Relaxed structures: P-6m2 NbN(10-10) on I4/mmm WSi2(001)

5 cells of NbN(10-10) on 4 of WSi2(001), with [2-423] along [100]; the film is strained by −0.3% and −2.8% in the plane and +0.9% along its normal. The learned potential PET-MAD placed the film on the substrate, for up to three pairs of terminations. DFT then relaxed up to 6 Å on each side of the interface, with the rest of the substrate held and the rest of the film rigid, and the same atoms of each slab alone.

The strained slab of P-6m2 NbN(10-10) alone (25 N and 25 Nb atoms), relaxed in r2SCAN+rVV10:
50
Lattice="6.4072 0 0 0 6.4072 0 0 0 24" pbc="T T F"
N 1.292 0.644 6.499
N 3.855 1.926 6.499
N 0.01 3.207 6.499
N 2.573 4.489 6.499
N 5.136 5.77 6.499
Nb 3.214 0.004 7.122
Nb 5.777 1.286 7.122
Nb 1.932 2.567 7.122
Nb 4.495 3.849 7.122
Nb 0.651 5.13 7.122
N 0.01 0.004 8.888
N 2.573 1.285 8.888
N 5.136 2.567 8.888
N 1.291 3.848 8.888
N 3.854 5.13 8.888
Nb 4.495 0.645 9.75
Nb 3.214 3.208 9.75
Nb 0.651 1.926 9.75
Nb 5.777 4.489 9.75
Nb 1.932 5.77 9.75
N 1.293 0.645 11.474
N 3.856 1.926 11.474
N 0.011 3.208 11.474
N 2.574 4.489 11.474
N 5.137 5.771 11.474
Nb 3.212 0.004 12.34
Nb 5.775 1.285 12.34
Nb 1.931 2.567 12.34
Nb 4.493 3.848 12.34
Nb 0.649 5.129 12.34
N 0.007 0.003 14.051
N 2.57 1.284 14.051
N 5.133 2.566 14.051
N 1.288 3.847 14.051
N 3.851 5.129 14.051
Nb 4.492 0.643 14.924
Nb 0.648 1.925 14.924
Nb 3.211 3.206 14.924
Nb 5.774 4.488 14.924
Nb 1.929 5.769 14.924
N 1.288 0.644 16.606
N 3.851 1.925 16.606
N 0.007 3.207 16.606
N 2.57 4.488 16.606
N 5.133 5.77 16.606
Nb 3.212 0.006 17.494
Nb 5.775 1.288 17.494
Nb 1.931 2.569 17.494
Nb 4.494 3.85 17.494
Nb 0.649 5.132 17.494
